Relaxed surfaces of As3PB4 (Pmn21)

Miller indices refer to the conventional cell with roughly a = 6.6 Å, b = 5.7 Å, c = 5.5 Å. A slab's termination, or an adsorbate's site, needn't be the most stable one. Unless it was free, the lattice is the bulk crystal's, which may come from another functional.

A (010) slab (12 As, 16 B and 4 P atoms), relaxed in r2SCAN+rVV10:
32
Lattice="5.4955 0 0 0 6.6287 0 0 0 23.4269" pbc="T T F"
As 5.485 1.657 6.864
As 5.485 4.972 6.864
B 3.594 1.712 7.32
B 3.594 4.916 7.32
B 0.728 3.314 7.838
B 0.618 0 7.925
As 2.69 0 7.864
P 2.701 3.314 7.851
B 3.408 3.314 9.74
B 3.504 0 9.831
P 5.477 0 9.793
As 5.479 3.314 9.767
B 0.645 1.599 10.723
As 2.722 1.659 10.747
B 0.645 5.029 10.723
As 2.722 4.97 10.747
B 3.393 1.715 12.703
As 5.47 1.656 12.68
B 3.393 4.914 12.703
As 5.47 4.973 12.68
B 0.756 3.314 13.596
P 2.729 3.314 13.634
B 0.66 0 13.687
As 2.731 0 13.66
B 3.366 3.314 15.502
B 3.476 0 15.589
P 5.448 0 15.576
As 5.438 3.314 15.563
B 0.847 1.602 16.107
B 0.847 5.027 16.107
As 2.738 1.658 16.563
As 2.738 4.971 16.563

A (110) slab (18 As, 24 B and 6 P atoms), relaxed in r2SCAN+rVV10:
48
Lattice="5.4955 0 0 0 8.7685 0 0 0 26.1399" pbc="T T F"
As 2.717 8.151 6.828
As 5.46 6.204 7.181
B 0.812 8.013 7.347
B 3.552 6.519 7.637
As 2.719 2.533 7.919
B 3.481 0.647 8.328
P 5.445 0.62 8.345
B 0.832 2.306 8.367
B 0.756 5.625 9.043
P 2.72 5.607 9.09
B 3.393 3.802 9.423
As 5.465 3.77 9.439
B 0.664 0.009 10.133
As 2.736 8.764 10.148
B 3.401 6.846 10.483
As 5.478 6.857 10.515
As 2.73 3.147 11.278
B 0.655 3.184 11.327
As 5.475 1.262 11.625
B 3.397 1.225 11.674
As 2.732 6.256 12.34
B 0.656 6.2 12.364
B 3.501 4.395 12.726
P 5.481 4.392 12.717
B 0.753 0.614 13.414
P 2.733 0.617 13.422
As 5.48 7.522 13.799
B 3.404 7.578 13.775
As 2.727 3.747 14.515
B 0.649 3.785 14.466
B 3.403 1.825 14.813
As 5.478 1.863 14.861
As 2.731 6.921 15.625
B 0.653 6.932 15.657
B 3.412 5 16.007
As 5.484 5.014 15.992
B 0.645 1.207 16.717
As 2.717 1.239 16.701
B 3.503 8.153 17.097
P 5.467 8.171 17.05
B 3.58 2.703 17.773
B 0.734 4.362 17.812
P 2.697 4.389 17.795
As 5.467 2.476 18.221
B 0.804 7.259 18.503
B 3.56 5.765 18.793
As 2.713 7.574 18.959
As 5.465 5.626 19.311

A (100) slab (12 As, 16 B and 4 P atoms), relaxed in r2SCAN+rVV10 with the first 16 atoms held:
32
Lattice="5.4955 0 0 0 5.7399 0 0 0 25.5384" pbc="T T F"
P 0.002 0.964 10.254
B 3.516 0.976 10.254
As 2.744 4.806 10.254
B 0.663 4.862 10.254
B 0.668 1.886 11.853
As 2.747 1.903 11.915
As 5.494 3.836 11.908
B 3.416 3.854 11.97
B 3.411 0.878 13.569
As 5.492 0.934 13.569
B 0.768 4.764 13.569
P 2.75 4.776 13.569
As 2.747 1.903 15.222
As 5.494 3.836 15.23
B 3.416 3.854 15.168
B 0.668 1.886 15.284
As 5.478 1 6.84
P 2.705 4.777 6.939
B 3.574 0.682 7.267
B 0.89 5.009 7.267
B 3.421 3.86 8.536
B 0.669 1.878 8.64
As 2.728 1.934 8.576
As 5.474 3.814 8.579
P 5.474 0.942 16.893
B 3.511 0.979 16.91
B 0.662 4.848 16.912
As 2.724 4.823 16.884
B 0.817 2.108 18.15
B 3.568 3.585 18.207
As 5.47 3.866 18.65
As 2.715 1.842 18.664

A (120) slab (24 As, 32 B and 8 P atoms), relaxed in r2SCAN+rVV10:
64
Lattice="5.4955 0 0 0 14.4466 0 0 0 25.2776" pbc="T T F"
As 5.462 3.784 6.807
As 2.713 5.748 7.058
B 3.56 3.956 7.339
B 0.807 5.454 7.517
As 5.477 0.745 8.179
B 0.729 2.658 8.412
P 2.693 2.658 8.436
B 3.585 0.977 8.586
B 3.478 6.5 8.873
P 5.442 6.466 8.886
As 2.718 8.426 9.033
B 0.835 8.065 9.41
As 5.479 12.141 9.486
B 0.615 14.088 9.817
As 2.686 14.059 9.761
B 3.585 12.272 9.953
B 3.401 3.412 10.17
As 5.474 3.407 10.189
As 2.729 5.343 10.419
B 0.658 5.352 10.415
As 5.464 9.143 10.872
B 3.392 9.173 10.856
B 0.745 11.03 11.056
P 2.719 10.997 11.089
P 5.471 0.375 11.532
B 3.499 0.392 11.567
B 0.642 2.215 11.752
As 2.718 2.282 11.75
As 5.465 6.099 12.214
B 3.386 6.048 12.251
As 2.73 8.01 12.444
B 0.656 8.019 12.489
B 3.404 11.75 12.789
As 5.478 11.759 12.833
B 0.638 13.721 13.026
As 2.717 13.669 13.064
As 5.465 3.04 13.527
B 3.389 3.107 13.525
B 0.751 4.93 13.711
P 2.723 4.947 13.745
B 3.493 8.739 14.221
P 5.467 8.772 14.189
B 0.644 10.595 14.422
As 2.716 10.626 14.406
B 3.405 14.417 14.863
As 5.476 14.426 14.859
B 0.654 1.91 15.108
As 2.726 1.915 15.089
B 0.837 7.497 15.325
B 3.363 5.681 15.461
As 5.433 5.709 15.517
As 2.731 7.628 15.791
B 3.583 11.704 15.868
As 5.466 11.343 16.244
B 0.73 13.269 16.405
P 2.694 13.303 16.392
B 0.838 4.345 16.692
P 5.441 2.664 16.842
B 3.477 2.664 16.866
As 2.729 4.578 17.098
B 3.555 14.315 17.761
B 0.812 1.366 17.939
As 5.461 14.02 18.219
As 2.714 1.539 18.471
